Relaxed structures from a DFT study of Pd at the coincidence interface of Cu(111) with Ta-terminated WC-type TaN(0001)

They can include metastable forms and reference structures, such as a clean host or a free molecule. Learned potentials proposed many of the starting structures, and made any amorphous part.

A periodic cell (Cu83N27PdTa36), relaxed in r2SCAN with the first 30 atoms held:
147
Lattice="7.5849 4.3791 0 -7.5849 4.3791 0 0 0 25.7241" pbc="T T T"
N 2.486 1.462 21.23
N -0.05 2.927 21.23
N 5.007 2.927 21.23
N -2.579 4.377 21.23
N 2.478 4.377 21.23
N 7.535 4.377 21.23
N -0.042 5.841 21.23
N 5.015 5.841 21.23
N 2.478 7.306 21.23
Ta -0.865 1.463 22.699
Ta -3.431 2.9 22.699
Ta 1.626 2.899 22.699
Ta -5.96 4.403 22.699
Ta -0.904 4.404 22.699
Ta 4.153 4.404 22.699
Ta -3.393 5.842 22.699
Ta 1.664 5.842 22.699
Ta -0.902 7.279 22.699
Cu -1.906 1.466 25.014
Cu 0.795 1.462 24.975
Cu -5.442 3.501 25.014
Cu -0.385 3.5 25.014
Cu 4.672 3.501 25.014
Cu -2.908 3.8 25.014
Cu 2.149 3.8 25.014
Cu -4.434 5.844 25.014
Cu -1.733 5.841 24.975
Cu 0.622 5.845 25.014
Cu 3.324 5.841 24.975
Cu -0.38 8.179 25.014
Cu -0.481 0.772 1.362
Cu -4.219 2.917 1.362
Cu -1.731 2.924 1.356
Cu 0.838 2.918 1.362
Cu 3.325 2.924 1.355
Cu -5.549 5.081 1.364
Cu -0.492 5.082 1.364
Cu 4.565 5.082 1.364
Cu -3.011 5.151 1.363
Cu 2.047 5.152 1.362
Cu -1.691 7.296 1.362
Cu 0.796 7.303 1.357
Cu -2.99 2.187 3.425
Cu -0.462 2.203 3.422
Cu 2.067 2.188 3.423
Cu -6.797 4.383 3.426
Cu -4.26 4.383 3.422
Cu -1.74 4.383 3.424
Cu 0.798 4.385 3.42
Cu 3.317 4.383 3.424
Cu 5.855 4.384 3.419
Cu -2.991 6.581 3.423
Cu -0.462 6.567 3.426
Cu 2.065 6.581 3.424
Cu -1.722 1.468 5.481
Cu 0.801 1.467 5.483
Cu -5.524 3.658 5.487
Cu -2.995 3.653 5.487
Cu -0.465 3.66 5.483
Cu 2.063 3.654 5.484
Cu 4.592 3.658 5.481
Cu -4.254 5.845 5.482
Cu -1.73 5.844 5.484
Cu 0.803 5.846 5.486
Cu 3.327 5.844 5.483
Cu -0.466 8.032 5.488
Cu -0.454 0.731 7.544
Cu -4.264 2.925 7.545
Cu -1.724 2.931 7.547
Cu 0.794 2.93 7.543
Cu 3.331 2.927 7.543
Cu -5.515 5.124 7.544
Cu -2.991 5.112 7.546
Cu -0.461 5.126 7.545
Cu 2.068 5.11 7.548
Cu 4.607 5.127 7.534
Cu -1.737 7.306 7.546
Cu 0.8 7.306 7.556
Cu -3.006 2.228 9.6
Cu -0.469 2.164 9.604
Cu 2.046 2.228 9.602
Cu -6.742 4.394 9.611
Cu -4.258 4.378 9.606
Cu -1.702 4.398 9.604
Cu 0.783 4.391 9.608
Cu 3.392 4.404 9.579
Cu 5.869 4.388 9.606
Cu -3.011 6.544 9.616
Cu 2.052 6.534 9.618
Cu -0.494 6.61 9.614
Cu -1.862 1.454 11.672
Cu 0.799 1.471 11.732
Cu -5.462 3.53 11.683
Cu -0.434 3.511 11.678
Cu 4.734 3.511 11.7
Cu -2.923 3.784 11.689
Cu -4.408 5.795 11.679
Cu -1.748 5.821 11.737
Cu 0.598 5.882 11.702
Cu 3.389 5.945 11.744
Cu -0.376 8.188 11.698
Pd 2.164 3.842 11.767
Ta -0.87 1.455 14.018
Ta -3.428 2.905 14.024
Ta 1.614 2.88 14.03
Ta -5.963 4.397 14.02
Ta -0.9 4.405 14.016
Ta 4.161 4.402 14.02
Ta -3.394 5.844 14.015
Ta 1.66 5.844 14.018
Ta -0.903 7.278 14.017
N 2.485 1.459 15.493
N -0.053 2.924 15.493
N 5.006 2.927 15.487
N -2.577 4.38 15.488
N 2.476 4.374 15.483
N 7.533 4.375 15.489
N -0.041 5.842 15.487
N 5.013 5.841 15.489
N 2.479 7.305 15.488
Ta -0.892 1.461 16.913
Ta -3.418 2.922 16.913
Ta 1.638 2.921 16.916
Ta -5.947 4.38 16.913
Ta -0.89 4.381 16.911
Ta 4.166 4.381 16.912
Ta -3.419 5.841 16.912
Ta 1.638 5.84 16.911
Ta -0.89 7.301 16.912
N 2.482 1.461 18.36
N -0.049 2.922 18.36
N 5.008 2.922 18.359
N -2.576 4.381 18.359
N 2.481 4.381 18.359
N 7.537 4.381 18.36
N -0.047 5.841 18.359
N 5.009 5.841 18.36
N 2.481 7.301 18.359
Ta -0.891 1.462 19.807
Ta -3.418 2.922 19.806
Ta 1.638 2.922 19.807
Ta -5.947 4.381 19.807
Ta -0.89 4.381 19.807
Ta 4.167 4.381 19.806
Ta -3.419 5.841 19.806
Ta 1.638 5.841 19.806
Ta -0.89 7.301 19.806

A periodic cell (Cu83N27PdTa36), relaxed in r2SCAN with the first 30 atoms held:
147
Lattice="7.5849 4.3791 0 -7.5849 4.3791 0 0 0 25.7241" pbc="T T T"
N 2.486 1.462 21.23
N -0.05 2.927 21.23
N 5.007 2.927 21.23
N -2.579 4.377 21.23
N 2.478 4.377 21.23
N 7.535 4.377 21.23
N -0.042 5.841 21.23
N 5.015 5.841 21.23
N 2.478 7.306 21.23
Ta -0.865 1.463 22.699
Ta -3.431 2.9 22.699
Ta 1.626 2.899 22.699
Ta -5.96 4.403 22.699
Ta -0.904 4.404 22.699
Ta 4.153 4.404 22.699
Ta -3.393 5.842 22.699
Ta 1.664 5.842 22.699
Ta -0.902 7.279 22.699
Cu -1.906 1.466 25.014
Cu 0.795 1.462 24.975
Cu -5.442 3.501 25.014
Cu -0.385 3.5 25.014
Cu 4.672 3.501 25.014
Cu -2.908 3.8 25.014
Cu 2.149 3.8 25.014
Cu -4.434 5.844 25.014
Cu -1.733 5.841 24.975
Cu 0.622 5.845 25.014
Cu 3.324 5.841 24.975
Cu -0.38 8.179 25.014
Cu -0.483 0.771 1.363
Cu -4.22 2.915 1.36
Cu -1.732 2.922 1.356
Cu 0.837 2.917 1.363
Cu 3.325 2.922 1.356
Cu -5.55 5.08 1.362
Cu -0.492 5.079 1.364
Cu 2.045 5.149 1.363
Cu 4.564 5.079 1.364
Cu -3.01 5.15 1.361
Cu -1.691 7.296 1.363
Cu 0.797 7.302 1.356
Cu -2.992 2.184 3.421
Cu -0.466 2.201 3.424
Cu 2.065 2.185 3.423
Cu -6.797 4.382 3.423
Cu -4.26 4.382 3.417
Cu -1.74 4.381 3.423
Cu 0.797 4.382 3.425
Cu 3.316 4.378 3.425
Cu 5.853 4.382 3.424
Cu -2.991 6.578 3.421
Cu -0.46 6.565 3.424
Cu 2.065 6.578 3.422
Cu -1.73 1.466 5.485
Cu 0.795 1.467 5.48
Cu -2.993 3.65 5.479
Cu 2.062 3.647 5.489
Cu -5.523 3.655 5.479
Cu -0.468 3.658 5.489
Cu 4.591 3.651 5.486
Cu -4.253 5.844 5.478
Cu -1.723 5.845 5.48
Cu 0.806 5.844 5.488
Cu 3.328 5.836 5.48
Cu -0.462 8.032 5.487
Cu -0.468 0.733 7.543
Cu -4.262 2.901 7.52
Cu -5.534 5.131 7.52
Cu -2.968 5.118 7.521
Cu -0.452 5.122 7.55
Cu 4.598 5.109 7.542
Cu -1.725 7.307 7.543
Cu -1.73 2.927 7.556
Cu 0.788 2.928 7.551
Cu 3.328 2.919 7.556
Cu 2.069 5.099 7.551
Cu 0.806 7.304 7.556
Cu -2.991 2.178 9.609
Cu -0.476 2.161 9.62
Cu 2.026 2.247 9.629
Cu -6.797 4.389 9.609
Pd -4.255 4.381 9.635
Cu -1.661 4.388 9.629
Cu 0.801 4.381 9.628
Cu 3.363 4.388 9.62
Cu 5.858 4.381 9.619
Cu 2.036 6.511 9.63
Cu -2.981 6.58 9.61
Cu -0.486 6.598 9.619
Cu 0.795 1.447 11.738
Cu -1.885 1.453 11.695
Cu -5.451 3.481 11.742
Cu -0.356 3.498 11.709
Cu 4.681 3.521 11.698
Cu -2.872 3.795 11.742
Cu 2.149 3.821 11.709
Cu 0.614 5.827 11.706
Cu 3.347 5.847 11.738
Cu -4.439 5.87 11.74
Cu -1.739 5.856 11.738
Cu -0.388 8.171 11.698
Ta -0.864 1.462 14.015
Ta -3.435 2.898 14.027
Ta 1.626 2.9 14.019
Ta -5.96 4.408 14.028
Ta -0.904 4.403 14.019
Ta 4.153 4.403 14.015
Ta -3.389 5.839 14.027
Ta 1.664 5.842 14.018
Ta -0.902 7.278 14.015
N 2.487 1.463 15.491
N -0.05 2.927 15.486
N 5.007 2.926 15.488
N -2.578 4.375 15.491
N 2.478 4.377 15.487
N 7.535 4.378 15.488
N -0.042 5.841 15.486
N 5.014 5.841 15.488
N 2.476 7.306 15.491
Ta -0.891 1.462 16.911
Ta -3.418 2.922 16.914
Ta 1.638 2.922 16.912
Ta -5.947 4.381 16.914
Ta -0.89 4.381 16.912
Ta 4.167 4.381 16.911
Ta -3.419 5.841 16.914
Ta 1.637 5.841 16.912
Ta -0.89 7.301 16.911
N 2.481 1.462 18.36
N -0.048 2.922 18.359
N 5.009 2.923 18.359
N -2.576 4.381 18.36
N 2.481 4.381 18.359
N 7.537 4.381 18.359
N -0.047 5.841 18.359
N 5.01 5.841 18.359
N 2.48 7.301 18.36
Ta -0.891 1.462 19.806
Ta -3.418 2.922 19.807
Ta 1.638 2.922 19.806
Ta -5.946 4.381 19.807
Ta -0.89 4.381 19.807
Ta 4.167 4.381 19.806
Ta -3.419 5.841 19.807
Ta 1.638 5.841 19.806
Ta -0.89 7.301 19.806

A periodic cell (Cu83N27PdTa36), relaxed in r2SCAN with the first 30 atoms held:
147
Lattice="7.5849 4.3791 0 -7.5849 4.3791 0 0 0 25.7241" pbc="T T T"
N 2.486 1.462 21.23
N -0.05 2.927 21.23
N 5.007 2.927 21.23
N -2.579 4.377 21.23
N 2.478 4.377 21.23
N 7.535 4.377 21.23
N -0.042 5.841 21.23
N 5.015 5.841 21.23
N 2.478 7.306 21.23
Ta -0.865 1.463 22.699
Ta -3.431 2.9 22.699
Ta 1.626 2.899 22.699
Ta -5.96 4.403 22.699
Ta -0.904 4.404 22.699
Ta 4.153 4.404 22.699
Ta -3.393 5.842 22.699
Ta 1.664 5.842 22.699
Ta -0.902 7.279 22.699
Cu -1.906 1.466 25.014
Cu 0.795 1.462 24.975
Cu -5.442 3.501 25.014
Cu -0.385 3.5 25.014
Cu 4.672 3.501 25.014
Cu -2.908 3.8 25.014
Cu 2.149 3.8 25.014
Cu -4.434 5.844 25.014
Cu -1.733 5.841 24.975
Cu 0.622 5.845 25.014
Cu 3.324 5.841 24.975
Cu -0.38 8.179 25.014
Cu -0.489 0.771 1.362
Cu -4.226 2.915 1.363
Cu -1.739 2.922 1.357
Cu 0.83 2.916 1.361
Cu 3.318 2.923 1.354
Cu -5.557 5.079 1.361
Cu -0.501 5.08 1.363
Cu 2.039 5.149 1.361
Cu 4.557 5.081 1.364
Cu -3.018 5.15 1.362
Cu -1.697 7.295 1.363
Cu 0.789 7.3 1.357
Cu -3.004 2.185 3.428
Cu -0.477 2.2 3.421
Cu 2.053 2.185 3.421
Cu -6.809 4.379 3.423
Cu -4.274 4.381 3.418
Cu -1.756 4.382 3.424
Cu 0.783 4.382 3.417
Cu 3.304 4.381 3.423
Cu 5.843 4.383 3.42
Cu -3.004 6.58 3.421
Cu -0.476 6.564 3.428
Cu 2.052 6.576 3.424
Cu -1.741 1.466 5.486
Cu 0.781 1.462 5.478
Cu -5.54 3.649 5.481
Cu -3.017 3.651 5.488
Cu -0.491 3.659 5.477
Cu 2.044 3.652 5.478
Cu 4.579 3.659 5.48
Cu -4.271 5.842 5.477
Cu -1.751 5.845 5.487
Cu 0.785 5.838 5.486
Cu 3.311 5.839 5.488
Cu -0.48 8.03 5.487
Cu 0.746 2.939 7.514
Cu 3.326 2.933 7.521
Cu -5.537 5.099 7.52
Cu -0.49 5.124 7.544
Cu 4.581 5.123 7.548
Cu -1.751 7.307 7.547
Cu 0.779 7.292 7.55
Cu -0.48 0.728 7.55
Cu -4.286 2.917 7.551
Cu -1.758 2.927 7.551
Cu -3.015 5.107 7.552
Cu 2.046 5.101 7.553
Cu -3.04 2.221 9.623
Cu -0.545 2.154 9.619
Pd 2.012 2.225 9.622
Cu -6.794 4.352 9.611
Cu -4.27 4.357 9.629
Cu -1.723 4.388 9.617
Cu 0.748 4.427 9.624
Cu 3.356 4.42 9.623
Cu 5.828 4.38 9.623
Cu -2.997 6.533 9.616
Cu 2.026 6.537 9.62
Cu -0.516 6.598 9.619
Cu -1.93 1.458 11.714
Cu -5.477 3.515 11.691
Cu -0.402 3.512 11.686
Cu 4.632 3.507 11.688
Cu -2.935 3.805 11.701
Cu 2.112 3.848 11.724
Cu -1.763 5.849 11.747
Cu 0.591 5.857 11.715
Cu 3.306 5.872 11.745
Cu -0.432 8.178 11.691
Cu 0.747 1.454 11.772
Cu -4.465 5.832 11.766
Ta -0.865 1.461 14.023
Ta -3.428 2.898 14.02
Ta 1.631 2.894 14.018
Ta -5.954 4.404 14.022
Ta -0.897 4.405 14.015
Ta 4.159 4.405 14.016
Ta -3.385 5.839 14.034
Ta 1.665 5.838 14.019
Ta -0.898 7.278 14.018
N 2.491 1.461 15.491
N -0.046 2.926 15.487
N 5.011 2.928 15.49
N -2.574 4.375 15.491
N 2.481 4.375 15.486
N 7.538 4.377 15.489
N -0.039 5.841 15.487
N 5.017 5.841 15.489
N 2.482 7.305 15.488
Ta -0.888 1.462 16.913
Ta -3.415 2.921 16.913
Ta 1.641 2.921 16.912
Ta -5.944 4.38 16.913
Ta -0.887 4.38 16.912
Ta 4.169 4.381 16.912
Ta -3.415 5.841 16.915
Ta 1.641 5.841 16.911
Ta -0.887 7.301 16.912
N 2.483 1.462 18.36
N -0.046 2.922 18.359
N 5.011 2.922 18.36
N -2.574 4.38 18.36
N 2.483 4.381 18.359
N 7.539 4.381 18.36
N -0.045 5.841 18.359
N 5.011 5.841 18.36
N 2.483 7.301 18.359
Ta -0.889 1.462 19.807
Ta -3.417 2.922 19.807
Ta 1.639 2.922 19.806
Ta -5.945 4.381 19.807
Ta -0.889 4.381 19.806
Ta 4.168 4.381 19.806
Ta -3.418 5.841 19.807
Ta 1.639 5.841 19.806
Ta -0.889 7.301 19.807

A periodic cell (Cu83N27PdTa36), relaxed in r2SCAN with the first 30 atoms held:
147
Lattice="7.5849 4.3791 0 -7.5849 4.3791 0 0 0 25.7241" pbc="T T T"
N 2.486 1.462 21.23
N -0.05 2.927 21.23
N 5.007 2.927 21.23
N -2.579 4.377 21.23
N 2.478 4.377 21.23
N 7.535 4.377 21.23
N -0.042 5.841 21.23
N 5.015 5.841 21.23
N 2.478 7.306 21.23
Ta -0.865 1.463 22.699
Ta -3.431 2.9 22.699
Ta 1.626 2.899 22.699
Ta -5.96 4.403 22.699
Ta -0.904 4.404 22.699
Ta 4.153 4.404 22.699
Ta -3.393 5.842 22.699
Ta 1.664 5.842 22.699
Ta -0.902 7.279 22.699
Cu -1.906 1.466 25.014
Cu 0.795 1.462 24.975
Cu -5.442 3.501 25.014
Cu -0.385 3.5 25.014
Cu 4.672 3.501 25.014
Cu -2.908 3.8 25.014
Cu 2.149 3.8 25.014
Cu -4.434 5.844 25.014
Cu -1.733 5.841 24.975
Cu 0.622 5.845 25.014
Cu 3.324 5.841 24.975
Cu -0.38 8.179 25.014
Cu -0.457 0.773 1.361
Cu -4.195 2.917 1.358
Cu -1.708 2.924 1.355
Cu 0.862 2.917 1.358
Cu 3.35 2.924 1.354
Cu -5.524 5.081 1.363
Cu -0.468 5.08 1.363
Cu 4.589 5.081 1.364
Cu -2.986 5.152 1.361
Cu 2.071 5.152 1.361
Cu -1.666 7.297 1.358
Cu 0.821 7.302 1.354
Cu -2.946 2.188 3.421
Cu -0.418 2.203 3.42
Cu 2.112 2.189 3.418
Cu -6.75 4.383 3.42
Cu -4.213 4.385 3.416
Cu -1.695 4.384 3.424
Cu 0.842 4.384 3.416
Cu 3.362 4.383 3.423
Cu 5.901 4.386 3.416
Cu -2.944 6.583 3.42
Cu -0.417 6.566 3.421
Cu 2.111 6.581 3.421
Cu -1.661 1.468 5.48
Cu 0.867 1.467 5.474
Cu -5.455 3.658 5.477
Cu -2.93 3.655 5.483
Cu -0.402 3.659 5.478
Cu 2.129 3.656 5.48
Cu 4.66 3.662 5.477
Cu -4.186 5.848 5.474
Cu -1.662 5.845 5.482
Cu 0.869 5.843 5.481
Cu 3.394 5.845 5.483
Cu -0.397 8.034 5.476
Cu -0.372 0.734 7.533
Cu -4.179 2.926 7.54
Cu -1.646 2.933 7.544
Cu 0.879 2.932 7.528
Cu 3.425 2.936 7.534
Cu -5.425 5.122 7.528
Cu -2.902 5.115 7.542
Cu -0.372 5.119 7.544
Cu 4.686 5.125 7.548
Cu -1.639 7.313 7.531
Cu 0.89 7.301 7.536
Cu 2.159 5.111 7.55
Cu -2.915 2.231 9.604
Cu -0.374 2.184 9.583
Cu 2.166 2.232 9.557
Cu -6.644 4.376 9.575
Cu -4.146 4.379 9.603
Cu -1.594 4.398 9.613
Cu 0.917 4.376 9.612
Cu 3.476 4.393 9.623
Cu 5.976 4.389 9.608
Cu 2.162 6.549 9.617
Cu -2.871 6.566 9.584
Cu -0.378 6.599 9.59
Cu -1.759 1.477 11.644
Cu 0.777 5.844 11.641
Cu -4.17 5.873 11.579
Pd 0.964 1.472 11.746
Cu -5.279 3.527 11.721
Cu 4.827 3.55 11.712
Cu -0.284 3.595 11.687
Cu -2.782 3.79 11.721
Cu 2.291 3.803 11.727
Cu -1.598 5.854 11.738
Cu 3.461 5.851 11.744
Cu -0.268 8.098 11.687
Ta -0.875 1.457 14.018
Ta -3.444 2.903 14.026
Ta 1.6 2.91 14.028
Ta -5.982 4.391 14.029
Ta -0.92 4.398 14.026
Ta 4.139 4.396 14.024
Ta -3.408 5.838 14.002
Ta 1.656 5.839 14.013
Ta -0.919 7.283 14.025
N 2.471 1.461 15.488
N -0.063 2.927 15.495
N 4.994 2.923 15.487
N -2.591 4.377 15.488
N 2.468 4.377 15.491
N 7.523 4.374 15.496
N -0.054 5.84 15.488
N 5.002 5.839 15.49
N 2.469 7.303 15.491
Ta -0.901 1.461 16.914
Ta -3.427 2.921 16.914
Ta 1.629 2.921 16.916
Ta -5.955 4.38 16.916
Ta -0.9 4.381 16.915
Ta 4.158 4.38 16.914
Ta -3.429 5.84 16.909
Ta 1.628 5.84 16.913
Ta -0.9 7.299 16.915
N 2.476 1.461 18.36
N -0.054 2.921 18.361
N 5.002 2.921 18.36
N -2.583 4.381 18.36
N 2.474 4.381 18.36
N 7.53 4.38 18.361
N -0.053 5.84 18.361
N 5.003 5.84 18.361
N 2.474 7.3 18.361
Ta -0.894 1.461 19.808
Ta -3.421 2.922 19.807
Ta 1.635 2.922 19.807
Ta -5.95 4.38 19.807
Ta -0.893 4.381 19.807
Ta 4.164 4.38 19.807
Ta -3.422 5.841 19.806
Ta 1.635 5.841 19.807
Ta -0.893 7.301 19.807

A periodic cell (Cu84N27PdTa36), relaxed in r2SCAN with the first 30 atoms held:
148
Lattice="7.5849 4.3791 0 -7.5849 4.3791 0 0 0 25.7241" pbc="T T T"
N 2.486 1.462 21.23
N -0.05 2.927 21.23
N 5.007 2.927 21.23
N -2.579 4.377 21.23
N 2.478 4.377 21.23
N 7.535 4.377 21.23
N -0.042 5.841 21.23
N 5.015 5.841 21.23
N 2.478 7.306 21.23
Ta -0.865 1.463 22.699
Ta -3.431 2.9 22.699
Ta 1.626 2.899 22.699
Ta -5.96 4.403 22.699
Ta -0.904 4.404 22.699
Ta 4.153 4.404 22.699
Ta -3.393 5.842 22.699
Ta 1.664 5.842 22.699
Ta -0.902 7.279 22.699
Cu -1.906 1.466 25.014
Cu 0.795 1.462 24.975
Cu -5.442 3.501 25.014
Cu -0.385 3.5 25.014
Cu 4.672 3.501 25.014
Cu -2.908 3.8 25.014
Cu 2.149 3.8 25.014
Cu -4.434 5.844 25.014
Cu -1.733 5.841 24.975
Cu 0.622 5.845 25.014
Cu 3.324 5.841 24.975
Cu -0.38 8.179 25.014
Cu -0.46 0.779 1.347
Cu -4.198 2.923 1.347
Cu -1.711 2.928 1.342
Cu 0.86 2.925 1.346
Cu 3.345 2.93 1.339
Cu -2.992 5.158 1.349
Cu 2.068 5.16 1.349
Cu -1.668 7.3 1.348
Cu 0.817 7.308 1.345
Cu -5.53 5.085 1.353
Cu -0.473 5.085 1.351
Cu 4.586 5.085 1.351
Cu -2.951 2.198 3.397
Cu -0.422 2.214 3.393
Cu 2.106 2.202 3.394
Cu -6.759 4.391 3.404
Cu -4.225 4.394 3.398
Cu -1.704 4.393 3.396
Cu 0.839 4.401 3.393
Cu 3.36 4.395 3.396
Cu 5.897 4.392 3.393
Cu -2.955 6.591 3.395
Cu -0.422 6.575 3.403
Cu 2.105 6.595 3.404
Cu -1.667 1.478 5.436
Cu 0.859 1.484 5.437
Cu -2.945 3.671 5.442
Cu -0.405 3.679 5.432
Cu 2.129 3.681 5.439
Cu 4.653 3.668 5.445
Cu -4.208 5.863 5.448
Cu -1.678 5.858 5.44
Cu 3.388 5.862 5.447
Cu -5.474 3.676 5.466
Cu 0.864 5.868 5.46
Cu -0.408 8.04 5.458
Cu -0.369 0.749 7.478
Cu -4.194 2.944 7.498
Cu -1.651 2.952 7.457
Cu 0.901 2.964 7.459
Cu 3.41 2.952 7.503
Cu -5.451 5.144 7.521
Cu -2.938 5.144 7.484
Cu 2.154 5.145 7.512
Cu 4.672 5.121 7.481
Cu -0.397 5.156 7.482
Cu -1.651 7.311 7.509
Cu 0.875 7.329 7.557
Cu -0.312 2.252 9.435
Cu -2.892 2.187 9.473
Cu -4.156 4.375 9.544
Cu -1.679 4.434 9.481
Cu 0.838 4.44 9.487
Cu 5.986 4.424 9.501
Cu 2.194 2.239 9.581
Cu -6.632 4.437 9.627
Cu 3.43 4.388 9.595
Cu 2.151 6.548 9.615
Cu -2.91 6.617 9.58
Cu -0.408 6.645 9.631
Cu -1.369 1.547 11.438
Cu -2.907 3.441 11.546
Cu -0.552 3.778 11.513
Cu 0.977 2.011 11.678
Cu 3.466 2.817 11.746
Cu 4.009 5.52 11.714
Cu -2.229 5.617 11.717
Cu 5.602 3.601 11.76
Pd 1.804 4.507 11.805
Cu -4.737 4.997 11.803
Cu 0.017 6.168 11.935
Cu 2.275 7.144 11.928
Cu 0.269 8.541 11.904
Ta -0.893 1.443 13.981
Ta -3.446 2.906 14.012
Ta 1.622 2.905 14.031
Ta -0.906 4.399 13.998
Ta 4.142 4.368 14.033
Ta -3.424 5.837 14.043
Ta -5.951 4.371 14.072
Ta 1.611 5.846 14.079
Ta -0.905 7.305 14.07
N 2.475 1.46 15.508
N -0.058 2.917 15.479
N 4.994 2.919 15.51
N -2.586 4.377 15.489
N 2.467 4.373 15.504
N 7.525 4.381 15.505
N -0.062 5.839 15.513
N 4.997 5.834 15.482
N 2.474 7.298 15.516
Ta -0.9 1.461 16.909
Ta -3.423 2.918 16.916
Ta 1.628 2.919 16.921
Ta -5.955 4.38 16.933
Ta -0.9 4.375 16.913
Ta 4.159 4.379 16.921
Ta -3.426 5.837 16.924
Ta 1.63 5.838 16.935
Ta -0.9 7.299 16.933
N 2.476 1.461 18.369
N -0.055 2.92 18.361
N 5.002 2.92 18.37
N -2.58 4.378 18.364
N 2.476 4.378 18.368
N 7.53 4.383 18.368
N -0.055 5.837 18.369
N 5.005 5.84 18.362
N 2.478 7.3 18.37
Ta -0.894 1.461 19.808
Ta -3.42 2.921 19.81
Ta 1.635 2.921 19.81
Ta -5.949 4.38 19.813
Ta -0.893 4.379 19.809
Ta 4.164 4.38 19.811
Ta -3.421 5.84 19.811
Ta 1.635 5.84 19.814
Ta -0.893 7.3 19.813

A periodic cell (Cu84N27PdTa36), relaxed in r2SCAN with the first 30 atoms held:
148
Lattice="7.5849 4.3791 0 -7.5849 4.3791 0 0 0 25.7241" pbc="T T T"
N 2.486 1.462 21.23
N -0.05 2.927 21.23
N 5.007 2.927 21.23
N -2.579 4.377 21.23
N 2.478 4.377 21.23
N 7.535 4.377 21.23
N -0.042 5.841 21.23
N 5.015 5.841 21.23
N 2.478 7.306 21.23
Ta -0.865 1.463 22.699
Ta -3.431 2.9 22.699
Ta 1.626 2.899 22.699
Ta -5.96 4.403 22.699
Ta -0.904 4.404 22.699
Ta 4.153 4.404 22.699
Ta -3.393 5.842 22.699
Ta 1.664 5.842 22.699
Ta -0.902 7.279 22.699
Cu -1.906 1.466 25.014
Cu 0.795 1.462 24.975
Cu -5.442 3.501 25.014
Cu -0.385 3.5 25.014
Cu 4.672 3.501 25.014
Cu -2.908 3.8 25.014
Cu 2.149 3.8 25.014
Cu -4.434 5.844 25.014
Cu -1.733 5.841 24.975
Cu 0.622 5.845 25.014
Cu 3.324 5.841 24.975
Cu -0.38 8.179 25.014
Cu -0.487 0.759 1.348
Cu -4.22 2.907 1.349
Cu -1.734 2.912 1.339
Cu 0.838 2.902 1.349
Cu 3.324 2.912 1.345
Cu -5.552 5.068 1.349
Cu -0.493 5.065 1.348
Cu 2.044 5.141 1.349
Cu 4.56 5.068 1.349
Cu -1.692 7.283 1.349
Cu 0.795 7.29 1.342
Cu -3.013 5.142 1.351
Cu -2.994 2.168 3.397
Cu -0.469 2.174 3.392
Cu 2.065 2.163 3.405
Cu -6.802 4.359 3.395
Cu -4.262 4.368 3.396
Cu -1.741 4.359 3.396
Cu 0.798 4.356 3.392
Cu 3.312 4.361 3.404
Cu 5.844 4.36 3.394
Cu -0.466 6.54 3.394
Cu -2.995 6.561 3.406
Cu 2.063 6.561 3.396
Cu -1.742 1.433 5.443
Cu 0.793 1.428 5.441
Cu -5.522 3.631 5.439
Cu -2.997 3.631 5.447
Cu -0.466 3.609 5.435
Cu -1.733 5.809 5.444
Cu 0.8 5.803 5.431
Cu 3.322 5.819 5.445
Cu -0.477 7.998 5.435
Cu 2.062 3.615 5.46
Cu 4.577 3.628 5.464
Cu -4.254 5.821 5.466
Cu 0.8 7.255 7.447
Cu -0.486 0.7 7.472
Cu -4.246 2.901 7.491
Cu -1.739 2.885 7.494
Cu 0.8 2.871 7.503
Cu -0.466 5.037 7.458
Cu -5.521 5.091 7.495
Cu -2.99 5.082 7.524
Cu 2.076 5.067 7.49
Cu 4.573 5.085 7.517
Cu -1.75 7.258 7.487
Cu 3.325 2.887 7.565
Cu -6.826 4.331 9.45
Cu -0.471 6.448 9.423
Cu -0.497 2.18 9.546
Cu 0.837 4.349 9.515
Cu 5.85 4.314 9.512
Cu -4.304 4.36 9.548
Cu 2.098 6.541 9.482
Cu -2.976 2.16 9.599
Cu 2.014 2.181 9.626
Cu -1.743 4.303 9.58
Cu 3.381 4.353 9.635
Cu -3.003 6.47 9.639
Cu -0.564 7.686 11.422
Cu -5.714 3.697 11.536
Cu 0.966 5.871 11.511
Cu -1.763 2.898 11.749
Cu -1.309 5.429 11.69
Cu 3.393 6.393 11.72
Pd 0.213 1.156 11.753
Cu 0.44 3.595 11.78
Cu -3.432 4.454 11.804
Cu 5.277 5.029 11.766
Cu 2.565 1.749 11.921
Cu 4.705 2.791 11.924
Cu 2.706 4.163 11.919
Ta -0.9 1.488 14.048
Ta -3.416 2.922 14.041
Ta -5.929 4.416 14.013
Ta -0.896 4.387 14.032
Ta 1.657 5.838 13.999
Ta -0.901 7.307 13.976
Ta 1.639 2.931 14.065
Ta 4.166 4.384 14.069
Ta -3.416 5.845 14.074
N 2.484 1.467 15.512
N -0.052 2.929 15.51
N 5.015 2.929 15.504
N -2.573 4.383 15.51
N 2.479 4.388 15.507
N 7.538 4.392 15.481
N -0.047 5.85 15.477
N 5.007 5.849 15.515
N 2.482 7.307 15.487
Ta -0.89 1.465 16.926
Ta -3.42 2.927 16.925
Ta 1.638 2.927 16.931
Ta -5.948 4.384 16.915
Ta -0.888 4.388 16.921
Ta 4.167 4.386 16.932
Ta -3.416 5.846 16.932
Ta 1.636 5.849 16.912
Ta -0.886 7.306 16.907
N 2.48 1.464 18.369
N -0.048 2.926 18.369
N 5.013 2.926 18.368
N -2.574 4.384 18.37
N 2.479 4.387 18.368
N 7.538 4.382 18.362
N -0.046 5.847 18.361
N 5.01 5.845 18.371
N 2.479 7.304 18.363
Ta -0.89 1.463 19.811
Ta -3.418 2.924 19.812
Ta 1.638 2.924 19.813
Ta -5.947 4.382 19.809
Ta -0.889 4.383 19.811
Ta 4.167 4.383 19.813
Ta -3.418 5.843 19.813
Ta 1.638 5.843 19.809
Ta -0.889 7.303 19.808
